Relaxed structures from a DFT study of an O vacancy holding one H in amorphous In-Ga-Zn oxide (In:Ga:Zn = 3:2:1)

They can include metastable forms and reference structures, such as a clean host or a free molecule. Learned potentials proposed many of the starting structures, and made any amorphous part.

A periodic cell (Ga24HIn36O101Zn12, charge +1), relaxed in r2SCAN:
174
Lattice="12.9798 0 0 0 12.9798 0 0 0 12.9798" pbc="T T T"
O 12.778 4.308 0.047
Ga 0.185 7.526 0.049
In 1.619 10.863 0.019
O 2.383 3.267 0.079
O 1.845 6.749 0.127
O 3.696 11.206 0.157
In 8.134 3.527 0.281
O 4.487 4.997 0.263
Ga 10.082 1.238 0.452
In 8.276 7.602 0.489
O 8.242 1.297 0.65
O 0.489 9.24 0.616
In 4.638 2.963 0.726
O 4.319 8.56 0.849
O 11.307 12.908 0.895
In 11.046 5.08 0.991
Zn 4.11 0.006 1.086
O 9.001 5.53 1.146
O 10.282 2.943 1.231
In 9.99 10.898 1.227
Ga 1.037 3.722 1.256
O 12.089 6.878 1.369
Ga 5.74 5.817 1.453
In 0.341 0.428 1.587
Zn 2.883 7.484 1.604
Ga 4.656 10.169 1.654
O 6.758 4.153 1.909
O 9.386 8.766 1.85
O 0.852 11.429 1.907
In 7.145 0.243 2.15
O 2.495 0.468 2.126
O 5.471 1.519 2.097
O 5.421 11.861 2.078
O 0.201 2.369 2.184
O 8.46 11.653 2.452
O 1.577 4.921 2.577
O 4.291 6.326 2.601
O 6.933 6.829 2.596
In 0.044 9.489 2.669
O 3.983 3.467 2.751
O 11.208 10.564 2.846
O 11.562 4.767 3.045
O 1.558 7.909 2.993
O 3.226 10.391 2.959
In 11.388 2.722 3.221
In 8.177 5.201 3.209
In 0.115 6.325 3.173
O 5.829 9.539 3.159
Ga 3.25 5.01 3.386
Zn 6.175 2.853 3.497
Ga 10.058 8.157 3.505
Ga 1.862 11.84 3.497
In 3.385 1.648 3.552
O 10.497 0.869 3.728
In 7.675 10.31 3.814
O 11.883 8.047 3.933
O 0.256 0.1 3.966
In 5.595 7.625 3.984
O 7.518 1.28 4.099
O 9.493 6.479 4.214
In 4.706 11.303 4.199
In 11.444 11.989 4.276
O 0.895 10.467 4.411
O 9.373 3.529 4.47
O 3.137 12.725 4.625
Ga 9.183 1.648 4.748
In 2.437 9.051 4.664
O 9.086 9.169 4.735
O 6.695 4.356 4.784
Zn 10.905 5.259 4.887
O 3.795 7.52 4.899
O 6.559 11.73 4.914
O 4.912 1.914 4.996
O 2.003 2.29 5.144
O 3.15 4.811 5.226
O 12.272 2.711 5.343
O 12.903 5.681 5.257
Ga 0.482 1.272 5.364
Zn 12.547 7.598 5.825
O 6.457 8.298 5.784
O 3.917 10.207 5.803
In 6.384 0.537 5.933
In 1.178 4.147 6.021
Zn 8.379 7.886 6.089
In 5.031 3.737 6.151
O 1.39 8.038 6.25
O 11.081 11.514 6.221
Zn 3.217 1.192 6.333
In 8.272 4.15 6.316
O 9.742 1.465 6.529
In 3.284 6.592 6.635
O 10.487 4.745 6.774
O 10.858 7.718 6.806
O 6.805 2.363 6.859
O 8.013 6.133 6.94
O 0.791 0.515 7.025
O 4.532 0.019 7.221
In 11.332 2.904 7.33
O 5.073 5.494 7.295
Ga 5.589 8.689 7.34
Ga 4.115 11.207 7.308
O 7.748 12.43 7.357
O 3.751 2.758 7.504
O 8.527 9.388 7.643
In 10.619 9.715 7.567
O 1.939 5.413 7.684
Zn 1.483 9.279 7.668
Ga 9.433 0.076 7.776
In 12.362 12.135 7.826
O 0.451 3.174 7.895
Ga 10.575 6.232 7.909
O 3.909 8.162 7.906
O 5.694 10.44 7.963
Ga 6.595 6.081 8.156
O 12.706 10.085 8.176
O 2.594 10.787 8.239
Ga 7.473 10.845 8.229
O 8.398 3.629 8.369
O 11.573 1.168 8.612
Ga 7.347 2.14 8.633
O 10.319 11.68 8.687
O 6.507 7.83 8.763
Zn 4.28 1.14 8.93
Ga 0.654 1.563 8.9
In 2.712 3.889 8.958
Zn 0.798 6.359 9.036
O 11.9 6.222 9.199
O 8.802 1.092 9.254
O 9.383 6.437 9.333
O 1.451 8.148 9.361
O 2.473 1.796 9.545
O 0.608 12.677 9.568
O 5.977 1.594 9.663
O 10.816 3.557 9.653
In 8.336 8.333 9.683
O 10.583 8.967 9.669
O 6.79 5.259 9.779
Ga 2.146 11.677 9.773
Ga 10.33 1.814 9.946
In 3.431 8.422 9.932
O 7.911 10.453 10.04
In 8.73 4.538 10.212
In 12.836 9.449 10.268
O 3.701 12.469 10.295
O 1.279 4.947 10.382
O 3.859 4.131 10.648
Ga 10.773 7.188 10.644
Zn 10.075 10.807 10.569
O 0.21 2.068 10.796
In 12.433 4.105 10.929
O 4.767 9.605 10.986
O 1.754 10.319 10.968
O 4.244 6.975 11.222
O 11.887 11.036 11.284
In 12.356 0.039 11.433
In 5.588 5.069 11.37
O 12.372 7.777 11.417
Ga 4.589 11.377 11.482
Zn 6.004 1.228 11.552
O 10.589 1.161 11.61
O 9.149 7.752 11.573
In 2.294 1.666 11.651
H 9.965 5.167 11.819
O 10.872 5.536 11.77
Ga 7.454 10.791 11.862
O 6.219 12.174 11.864
In 2.687 5.296 11.971
O 6.299 3.111 12.252
Ga 5.32 8.219 12.289
O 9.189 11.136 12.345
O 4.187 1.229 12.505
O 1.151 0.043 12.56
O 6.872 9.271 12.738
O 6.449 6.64 12.832

A periodic cell (Ga24HIn36O101Zn12, charge +1), relaxed in HSE06:
174
Lattice="12.9798 0 0 0 12.9798 0 0 0 12.9798" pbc="T T T"
Ga 0.191 7.532 0.044
In 1.617 10.871 0.029
O 2.368 3.276 0.058
O 12.75 4.269 0.053
O 1.846 6.743 0.105
O 3.686 11.213 0.163
In 8.135 3.531 0.267
O 4.493 4.986 0.265
Ga 10.085 1.244 0.446
In 8.294 7.591 0.45
O 0.514 9.235 0.632
O 8.247 1.3 0.657
In 4.645 2.96 0.729
O 4.319 8.575 0.859
O 11.3 12.921 0.907
In 11.04 5.07 0.996
Zn 4.104 0.01 1.096
O 9.004 5.535 1.142
O 10.278 2.939 1.239
In 9.959 10.883 1.242
Ga 1.028 3.712 1.251
O 12.11 6.847 1.353
Ga 5.74 5.809 1.471
In 0.329 0.419 1.583
Zn 2.875 7.479 1.597
Ga 4.64 10.18 1.67
O 9.402 8.739 1.814
O 6.775 4.15 1.914
O 0.852 11.435 1.902
In 7.147 0.246 2.145
O 2.49 0.47 2.136
O 5.485 1.522 2.093
O 5.418 11.864 2.089
O 0.205 2.352 2.178
O 8.429 11.636 2.453
O 1.571 4.915 2.564
O 4.274 6.315 2.599
O 6.905 6.802 2.646
O 3.964 3.449 2.739
In 0.04 9.488 2.668
O 11.213 10.582 2.829
O 11.573 4.742 3.036
O 1.548 7.904 2.998
O 3.222 10.398 2.969
In 11.398 2.703 3.204
In 8.17 5.2 3.209
In 0.113 6.316 3.161
O 5.817 9.543 3.171
Ga 3.241 4.995 3.376
Zn 6.19 2.835 3.503
Ga 10.041 8.133 3.482
Ga 1.859 11.842 3.494
In 3.376 1.647 3.557
O 10.51 0.868 3.753
In 7.645 10.322 3.829
O 11.871 8.04 3.902
O 0.256 0.093 3.975
In 5.575 7.635 3.988
O 7.53 1.258 4.106
O 9.508 6.451 4.185
In 4.689 11.306 4.208
In 11.457 11.981 4.276
O 0.897 10.458 4.389
O 9.365 3.527 4.495
O 3.135 12.73 4.618
In 2.425 9.045 4.669
O 9.047 9.143 4.688
Ga 9.19 1.65 4.757
O 6.698 4.328 4.797
Zn 10.91 5.229 4.879
O 3.787 7.526 4.908
O 6.533 11.728 4.929
O 4.908 1.91 4.999
O 2.003 2.291 5.149
O 3.15 4.808 5.218
O 12.914 5.674 5.241
O 12.273 2.706 5.331
Ga 0.484 1.273 5.364
Zn 12.55 7.599 5.795
O 6.441 8.295 5.781
O 3.89 10.219 5.8
In 6.385 0.533 5.936
In 1.188 4.154 6.022
Zn 8.362 7.901 6.094
In 5.043 3.73 6.155
O 11.137 11.459 6.205
Zn 3.243 1.207 6.322
In 8.276 4.157 6.32
O 1.385 8.054 6.257
O 9.747 1.461 6.536
In 3.304 6.579 6.632
O 10.501 4.737 6.787
O 10.874 7.728 6.806
O 6.809 2.344 6.861
O 8.007 6.131 6.927
O 0.757 0.52 7.026
O 4.527 0.011 7.225
In 11.349 2.894 7.307
O 5.092 5.484 7.29
Ga 5.6 8.683 7.343
Ga 4.114 11.2 7.311
O 7.744 12.434 7.368
O 3.761 2.766 7.508
O 8.546 9.401 7.627
In 10.637 9.715 7.572
O 1.96 5.411 7.687
Zn 1.476 9.273 7.694
Ga 9.414 0.101 7.797
In 12.349 12.141 7.829
O 0.454 3.173 7.872
Ga 10.597 6.238 7.903
O 3.932 8.134 7.91
O 5.701 10.435 7.947
Ga 6.609 6.074 8.163
O 12.708 10.099 8.211
Ga 7.479 10.839 8.221
O 2.608 10.777 8.258
O 8.34 3.665 8.377
O 11.568 1.191 8.613
Ga 7.334 2.152 8.637
O 6.54 7.834 8.745
O 10.319 11.7 8.662
Zn 4.277 1.133 8.933
Ga 0.653 1.571 8.895
In 2.723 3.892 8.959
Zn 0.818 6.363 9.058
O 11.914 6.267 9.191
O 8.803 1.131 9.258
O 9.398 6.435 9.317
O 1.482 8.155 9.393
O 2.472 1.817 9.557
O 0.611 12.692 9.556
O 5.971 1.6 9.666
O 10.816 3.575 9.674
In 8.358 8.33 9.666
O 10.569 8.976 9.66
O 6.804 5.316 9.816
Ga 2.137 11.68 9.773
In 3.465 8.39 9.924
Ga 10.339 1.835 9.951
O 7.918 10.447 10.028
In 8.731 4.556 10.215
In 12.841 9.472 10.284
O 3.684 12.473 10.308
O 1.273 4.932 10.391
O 3.868 4.186 10.627
Ga 10.79 7.193 10.629
Zn 10.068 10.808 10.566
O 0.208 2.066 10.787
In 12.436 4.089 10.947
O 4.735 9.605 10.997
O 1.715 10.361 10.989
O 4.27 6.982 11.237
O 11.873 11.063 11.258
In 12.362 0.047 11.418
In 5.594 5.077 11.386
O 12.364 7.817 11.426
O 9.153 7.738 11.546
Ga 4.573 11.375 11.486
Zn 5.991 1.229 11.552
O 10.599 1.16 11.606
In 2.282 1.664 11.655
H 9.989 5.198 11.826
O 10.893 5.55 11.767
Ga 7.45 10.782 11.847
O 6.21 12.156 11.852
In 2.69 5.283 11.973
O 6.293 3.116 12.262
Ga 5.319 8.223 12.306
O 9.177 11.116 12.358
O 4.173 1.242 12.514
O 1.136 0.058 12.562
O 6.883 9.25 12.702
O 6.45 6.64 12.869
